Relaxed structures: Sr2CdI6

In Sr2CdI6 at 1.5 GPa, every I atom was replaced by Cl or Br. Each began in the structure of Sr2CdI6, and the atoms and the lattice relaxed at 1.5 GPa within its symmetry.

Sr2CdI6 (P-31m), at 1.5 GPa, relaxed in vdW-DF-cx (Quantum ESPRESSO):
{"group": "P-31m", "cell": {"a": 7.665, "c": 6.764}, "sites": [["Cd", "1a", 0, 0, 0], ["I", "6k", 0, 0.3125, 0.2686], ["Sr", "2c", "1/3", "2/3", 0]]}

Sr2CdI6 (P-31m), at 1.5 GPa, relaxed in SCAN+rVV10 (VASP):
{"group": "P-31m", "cell": {"a": 7.752, "c": 6.803}, "sites": [["Cd", "1a", 0, 0, 0], ["I", "6k", 0, 0.3117, 0.265], ["Sr", "2c", "1/3", "2/3", 0]]}

Sr2CdI6 (P-31m), at 1.5 GPa, relaxed in rev-vdW-DF2 (CP2K):
{"group": "P-31m", "cell": {"a": 7.762, "c": 6.818}, "sites": [["Cd", "1a", 0, 0, 0], ["I", "6k", 0, 0.3151, 0.2677], ["Sr", "2c", "1/3", "2/3", 0]]}

Sr2CdCl6 (P-31m), at 1.5 GPa, relaxed in HSE06+D3 (VASP):
{"group": "P-31m", "cell": {"a": 7.223, "c": 5.564}, "sites": [["Cd", "1a", 0, 0, 0], ["Cl", "6k", 0, 0.3115, 0.2543], ["Sr", "2c", "1/3", "2/3", 0]]}

Sr2CdCl6 (P-31m), at 1.5 GPa, relaxed in rVV10 (our DFT code):
{"group": "P-31m", "cell": {"a": 7.238, "c": 5.464}, "sites": [["Cd", "1a", 0, 0, 0], ["Cl", "6k", 0, 0.3135, 0.2639], ["Sr", "2c", "1/3", "2/3", 0]]}

Sr2CdCl6 (P-31m), at 1.5 GPa, relaxed in r2SCAN+D3(BJ) (our DFT code):
{"group": "P-31m", "cell": {"a": 7.189, "c": 5.534}, "sites": [["Cd", "1a", 0, 0, 0], ["Cl", "6k", 0, 0.3107, 0.2574], ["Sr", "2c", "1/3", "2/3", 0]]}

Sr2CdCl6 (P-31m), at 1.5 GPa, relaxed in vdW-DF-cx (Quantum ESPRESSO):
{"group": "P-31m", "cell": {"a": 7.148, "c": 5.57}, "sites": [["Cd", "1a", 0, 0, 0], ["Cl", "6k", 0, 0.3112, 0.2579], ["Sr", "2c", "1/3", "2/3", 0]]}

Sr2CdCl6 (P-31m), at 1.5 GPa, relaxed in rev-vdW-DF2 (CP2K):
{"group": "P-31m", "cell": {"a": 7.268, "c": 5.409}, "sites": [["Cd", "1a", 0, 0, 0], ["Cl", "6k", 0, 0.3126, 0.263], ["Sr", "2c", "1/3", "2/3", 0]]}

Sr2CdBr6 (P-31m), at 1.5 GPa, relaxed in HSE06+D3 (VASP):
{"group": "P-31m", "cell": {"a": 7.445, "c": 6.07}, "sites": [["Br", "6k", 0, 0.3111, 0.259], ["Cd", "1a", 0, 0, 0], ["Sr", "2c", "1/3", "2/3", 0]]}

Sr2CdBr6 (P-31m), at 1.5 GPa, relaxed in rVV10 (our DFT code):
{"group": "P-31m", "cell": {"a": 7.435, "c": 6.026}, "sites": [["Br", "6k", 0, 0.3136, 0.2687], ["Cd", "1a", 0, 0, 0], ["Sr", "2c", "1/3", "2/3", 0]]}

Sr2CdBr6 (P-31m), at 1.5 GPa, relaxed in r2SCAN+D3(BJ) (our DFT code):
{"group": "P-31m", "cell": {"a": 7.394, "c": 6.065}, "sites": [["Br", "6k", 0, 0.3106, 0.2619], ["Cd", "1a", 0, 0, 0], ["Sr", "2c", "1/3", "2/3", 0]]}

Sr2CdBr6 (P-31m), at 1.5 GPa, relaxed in vdW-DF-cx (Quantum ESPRESSO):
{"group": "P-31m", "cell": {"a": 7.34, "c": 6.086}, "sites": [["Br", "6k", 0, 0.3112, 0.2636], ["Cd", "1a", 0, 0, 0], ["Sr", "2c", "1/3", "2/3", 0]]}

Sr2CdBr6 (P-31m), at 1.5 GPa, relaxed in SCAN+rVV10 (VASP):
{"group": "P-31m", "cell": {"a": 7.38, "c": 6.048}, "sites": [["Br", "6k", 0, 0.3108, 0.2635], ["Cd", "1a", 0, 0, 0], ["Sr", "2c", "1/3", "2/3", 0]]}

Sr2CdBr6 (P-31m), at 1.5 GPa, relaxed in rev-vdW-DF2 (CP2K):
{"group": "P-31m", "cell": {"a": 7.457, "c": 5.962}, "sites": [["Br", "6k", 0, 0.3125, 0.268], ["Cd", "1a", 0, 0, 0], ["Sr", "2c", "1/3", "2/3", 0]]}
